Relaxed structures from a DFT study of interstitial H in SiC (P63mc); 4H polytype

They can include metastable forms, forms that only their symmetry keeps from distorting, and reference structures, such as a clean host or a free molecule. Many lattices were held, and may come from another functional. Learned potentials proposed many of the starting structures, and made any amorphous part.

A supercell with the defect (48 C, 1 H and 48 Si atoms, charge -1), relaxed in r2SCAN:
97
Lattice="9.2337 5.3311 0 -9.2337 5.3311 0 0 5.3311 10.0772" pbc="T T T"
Si 1.601 2.631 0.029
Si -6.156 5.398 0.025
Si -4.678 7.962 0.028
H -6.157 7.114 0.651
C -1.544 2.665 1.891
C 1.495 2.69 1.925
C -6.156 5.284 1.922
C -3.08 5.332 1.891
C -0.004 5.335 1.891
C 3.078 5.329 1.889
C 6.159 5.335 1.891
C -4.574 8.02 1.923
C -1.533 7.995 1.89
C 1.536 7.991 1.89
C 4.62 7.991 1.889
C 0.001 10.662 1.89
Si -6.156 7.109 2.433
Si -0.007 1.781 2.529
Si -4.616 4.432 2.527
Si -1.54 4.441 2.518
Si 1.531 4.445 2.527
Si 4.626 4.446 2.527
Si -3.069 7.112 2.529
Si 0 7.107 2.516
Si 3.079 7.107 2.517
Si 6.156 7.107 2.516
Si -1.537 9.772 2.517
Si 1.54 9.763 2.526
C -1.538 4.438 4.414
C 1.541 4.446 4.42
C -6.154 7.109 4.39
C -3.072 7.103 4.423
C 0.001 7.106 4.413
C 3.079 7.109 4.413
C 6.157 7.106 4.413
C -4.617 9.778 4.42
C -1.538 9.769 4.413
C 1.535 9.771 4.42
C 4.623 9.771 4.42
C -0.003 12.434 4.423
Si -3.076 5.328 5.044
Si -0.001 5.329 5.036
Si 3.078 5.333 5.043
Si -7.685 7.992 5.03
Si -4.625 7.993 5.03
Si -1.537 7.994 5.043
Si 1.539 7.997 5.04
Si 4.618 7.997 5.041
Si 7.694 7.994 5.043
Si -3.075 10.66 5.037
Si -0.001 10.659 5.044
Si 3.079 10.676 5.023
C -0.007 5.328 6.917
C -4.617 8 6.925
C -1.536 7.995 6.93
C 1.539 7.995 6.924
C 4.616 7.996 6.924
C -6.156 10.664 6.926
C -3.072 10.659 6.917
C 0.001 10.659 6.931
C 3.078 10.67 6.912
C 6.155 10.66 6.932
C -1.543 13.327 6.93
C 1.539 13.33 6.924
Si -1.541 6.218 7.561
Si 1.53 6.216 7.553
Si -6.157 8.891 7.568
Si -3.077 8.885 7.557
Si 0.005 8.883 7.573
Si 3.077 8.897 7.55
Si 6.149 8.883 7.573
Si -4.61 11.547 7.554
Si -1.539 11.549 7.56
Si 1.54 11.555 7.556
Si 4.614 11.555 7.556
Si -0.002 14.216 7.557
C 1.502 6.199 9.423
C 3.077 8.93 9.421
C -4.581 11.53 9.423
C -1.547 6.218 9.455
C -6.157 8.904 9.46
C -3.072 8.883 9.454
C 0.017 8.877 9.461
C 6.138 8.878 9.462
C -1.533 11.548 9.455
C 1.537 11.56 9.453
C 4.617 11.561 9.453
C -0.008 14.213 9.453
Si -4.62 8.008 10.073
Si -1.526 7.996 10.074
Si -3.072 10.659 10.069
Si 0.008 10.653 10.074
Si 3.078 10.672 10.068
Si 6.148 10.654 10.075
Si 9.226 10.659 10.07
Si -1.55 13.326 10.074
Si 1.543 13.339 10.073

A supercell with the defect (48 C, 1 H and 48 Si atoms, charge -1), relaxed in HSE06:
97
Lattice="9.2337 5.3311 0 -9.2337 5.3311 0 0 5.3311 10.0772" pbc="T T T"
Si 1.6 2.631 0.028
Si -6.156 5.398 0.024
Si -4.677 7.963 0.027
H -6.157 7.114 0.649
C -1.544 2.665 1.891
C 1.496 2.689 1.924
C -6.156 5.285 1.922
C -3.079 5.331 1.891
C -0.004 5.335 1.891
C 3.078 5.329 1.89
C 6.159 5.335 1.891
C -4.575 8.02 1.923
C -1.533 7.995 1.891
C 1.536 7.991 1.89
C 4.62 7.991 1.89
C 0 10.662 1.891
Si -6.156 7.109 2.434
Si -0.007 1.781 2.529
Si -4.615 4.432 2.527
Si -1.54 4.441 2.518
Si 1.531 4.446 2.527
Si 4.626 4.446 2.527
Si -3.069 7.112 2.529
Si 0 7.107 2.516
Si 3.079 7.107 2.517
Si 6.156 7.107 2.516
Si -1.537 9.772 2.517
Si 1.539 9.763 2.526
C -1.538 4.438 4.414
C 1.541 4.446 4.42
C -6.154 7.108 4.39
C -3.072 7.103 4.424
C 0.001 7.106 4.413
C 3.079 7.109 4.413
C 6.157 7.106 4.413
C -4.617 9.778 4.42
C -1.538 9.769 4.414
C 1.535 9.77 4.42
C 4.623 9.77 4.42
C -0.003 12.433 4.423
Si -3.076 5.328 5.044
Si -0.001 5.329 5.036
Si 3.078 5.333 5.042
Si -7.685 7.992 5.029
Si -4.625 7.993 5.03
Si -1.537 7.994 5.043
Si 1.539 7.997 5.04
Si 4.618 7.997 5.041
Si 7.694 7.994 5.042
Si -3.075 10.66 5.036
Si -0.001 10.659 5.044
Si 3.079 10.676 5.023
C -0.007 5.328 6.917
C -4.618 8 6.925
C -1.536 7.995 6.931
C 1.539 7.995 6.924
C 4.616 7.995 6.925
C -6.156 10.664 6.926
C -3.072 10.66 6.917
C 0.001 10.66 6.931
C 3.078 10.67 6.912
C 6.154 10.66 6.932
C -1.543 13.327 6.93
C 1.539 13.33 6.924
Si -1.541 6.218 7.561
Si 1.53 6.216 7.553
Si -6.157 8.891 7.568
Si -3.077 8.886 7.557
Si 0.005 8.883 7.573
Si 3.077 8.897 7.55
Si 6.149 8.883 7.573
Si -4.61 11.547 7.554
Si -1.539 11.549 7.561
Si 1.54 11.555 7.556
Si 4.614 11.555 7.556
Si -0.002 14.216 7.557
C 1.502 6.199 9.424
C 3.077 8.929 9.422
C -4.581 11.531 9.423
C -1.547 6.218 9.456
C -6.157 8.904 9.459
C -3.072 8.883 9.454
C 0.017 8.877 9.461
C 6.138 8.878 9.462
C -1.533 11.548 9.455
C 1.537 11.561 9.453
C 4.617 11.561 9.453
C -0.008 14.213 9.453
Si -4.62 8.008 10.072
Si -1.526 7.996 10.074
Si -3.072 10.659 10.07
Si 0.008 10.653 10.074
Si 3.078 10.672 10.068
Si 6.148 10.654 10.074
Si 9.226 10.659 10.07
Si -1.551 13.326 10.074
Si 1.543 13.339 10.072

A supercell with the defect (48 C, 1 H and 48 Si atoms, charge -1), relaxed in PBEsol:
97
Lattice="9.2337 5.3311 0 -9.2337 5.3311 0 0 5.3311 10.0772" pbc="T T T"
Si 1.596 2.634 0.027
Si -6.156 5.393 0.023
Si -4.672 7.965 0.025
H -6.158 7.114 0.65
C -1.544 2.665 1.891
C 1.496 2.689 1.924
C -6.156 5.286 1.922
C -3.079 5.331 1.892
C -0.004 5.334 1.891
C 3.078 5.33 1.89
C 6.158 5.335 1.891
C -4.576 8.019 1.923
C -1.533 7.995 1.89
C 1.535 7.991 1.889
C 4.62 7.991 1.889
C 0 10.661 1.891
Si -6.156 7.109 2.441
Si -0.007 1.781 2.529
Si -4.615 4.432 2.527
Si -1.54 4.441 2.518
Si 1.532 4.446 2.527
Si 4.625 4.447 2.527
Si -3.068 7.112 2.529
Si 0 7.107 2.515
Si 3.079 7.108 2.517
Si 6.156 7.108 2.515
Si -1.538 9.771 2.517
Si 1.538 9.763 2.527
C -1.538 4.438 4.413
C 1.541 4.446 4.42
C -6.154 7.108 4.389
C -3.072 7.103 4.424
C 0.001 7.106 4.412
C 3.079 7.109 4.413
C 6.157 7.106 4.412
C -4.617 9.777 4.42
C -1.538 9.768 4.413
C 1.535 9.771 4.42
C 4.623 9.77 4.42
C -0.003 12.433 4.423
Si -3.076 5.328 5.045
Si -0.001 5.329 5.035
Si 3.079 5.334 5.043
Si -7.685 7.992 5.03
Si -4.624 7.993 5.03
Si -1.537 7.994 5.043
Si 1.539 7.997 5.04
Si 4.619 7.997 5.041
Si 7.694 7.994 5.043
Si -3.075 10.66 5.036
Si -0.001 10.659 5.045
Si 3.079 10.676 5.023
C -0.007 5.328 6.917
C -4.618 8 6.925
C -1.536 7.996 6.93
C 1.539 7.995 6.924
C 4.616 7.995 6.925
C -6.156 10.664 6.926
C -3.072 10.66 6.917
C 0.001 10.659 6.932
C 3.078 10.67 6.911
C 6.155 10.66 6.932
C -1.543 13.327 6.93
C 1.539 13.33 6.924
Si 3.077 8.897 7.55
Si -1.541 6.219 7.561
Si 1.53 6.216 7.553
Si -6.157 8.891 7.568
Si -3.078 8.886 7.558
Si 0.005 8.883 7.573
Si 6.149 8.884 7.573
Si -4.61 11.547 7.554
Si -1.539 11.55 7.561
Si 1.54 11.555 7.556
Si 4.613 11.555 7.556
Si -0.002 14.216 7.557
C 1.503 6.199 9.425
C 3.077 8.928 9.423
C -4.582 11.531 9.424
C -1.547 6.218 9.456
C -6.157 8.904 9.46
C -3.072 8.883 9.454
C 0.018 8.877 9.461
C 6.138 8.878 9.463
C -1.533 11.548 9.455
C 1.537 11.561 9.453
C 4.617 11.561 9.453
C -0.008 14.213 9.453
Si -4.62 8.008 10.073
Si -1.527 7.995 10.074
Si -3.072 10.659 10.071
Si 0.008 10.654 10.074
Si 3.078 10.672 10.069
Si 6.148 10.655 10.074
Si 9.226 10.658 10.071
Si -1.55 13.326 10.074
Si 1.542 13.338 10.073

A supercell with the defect (48 C, 1 H and 48 Si atoms, charge -1), relaxed in RPBE:
97
Lattice="9.2337 5.3311 0 -9.2337 5.3311 0 0 5.3311 10.0772" pbc="T T T"
Si 1.598 2.633 0.027
Si -6.156 5.395 0.024
Si -4.675 7.964 0.026
H -6.158 7.114 0.651
C -1.544 2.665 1.891
C 1.495 2.69 1.925
C -6.156 5.284 1.923
C -3.079 5.331 1.892
C -0.004 5.335 1.891
C 3.078 5.329 1.89
C 6.158 5.335 1.891
C -4.575 8.02 1.924
C -1.533 7.995 1.89
C 1.535 7.991 1.889
C 4.62 7.991 1.889
C 0 10.662 1.891
Si -6.156 7.109 2.438
Si -0.007 1.78 2.529
Si -4.615 4.432 2.527
Si -1.54 4.441 2.518
Si 1.531 4.446 2.527
Si 4.625 4.447 2.528
Si -3.068 7.111 2.529
Si 0 7.107 2.516
Si 3.079 7.107 2.517
Si 6.156 7.108 2.516
Si -1.538 9.771 2.517
Si 1.538 9.763 2.527
C -1.538 4.438 4.413
C 1.541 4.446 4.42
C -6.154 7.109 4.388
C -3.072 7.103 4.424
C 0.001 7.106 4.412
C 3.079 7.109 4.413
C 6.157 7.106 4.412
C -4.617 9.778 4.42
C -1.538 9.768 4.413
C 1.535 9.771 4.42
C 4.623 9.771 4.42
C -0.003 12.433 4.423
Si -3.076 5.328 5.045
Si -0.001 5.329 5.035
Si 3.078 5.334 5.042
Si -7.685 7.992 5.029
Si -4.625 7.993 5.03
Si -1.537 7.994 5.043
Si 1.539 7.997 5.04
Si 4.619 7.997 5.04
Si 7.694 7.994 5.043
Si -3.075 10.66 5.036
Si -0.001 10.659 5.045
Si 3.079 10.676 5.022
C -0.007 5.328 6.917
C -4.618 8 6.925
C -1.536 7.996 6.931
C 1.539 7.995 6.924
C 4.616 7.995 6.925
C -6.156 10.664 6.926
C -3.072 10.66 6.917
C 0.001 10.659 6.932
C 3.078 10.67 6.911
C 6.154 10.66 6.932
C -1.544 13.327 6.93
C 1.539 13.331 6.924
Si 3.077 8.897 7.55
Si -1.541 6.218 7.561
Si 1.53 6.216 7.553
Si -6.157 8.891 7.568
Si -3.078 8.886 7.558
Si 0.005 8.883 7.573
Si 6.149 8.883 7.574
Si -4.61 11.547 7.553
Si -1.539 11.549 7.561
Si 1.54 11.555 7.556
Si 4.613 11.555 7.557
Si -0.002 14.216 7.557
C 1.502 6.199 9.424
C 3.077 8.929 9.421
C -4.581 11.53 9.423
C -1.547 6.218 9.456
C -6.157 8.905 9.46
C -3.071 8.883 9.454
C 0.018 8.876 9.461
C 6.137 8.877 9.463
C -1.533 11.548 9.455
C 1.537 11.561 9.453
C 4.617 11.561 9.452
C -0.008 14.213 9.453
Si -4.62 8.008 10.072
Si -1.526 7.995 10.074
Si -3.071 10.659 10.07
Si 0.008 10.653 10.074
Si 3.078 10.673 10.068
Si 6.148 10.654 10.074
Si 9.225 10.658 10.071
Si -1.551 13.326 10.074
Si 1.543 13.339 10.072
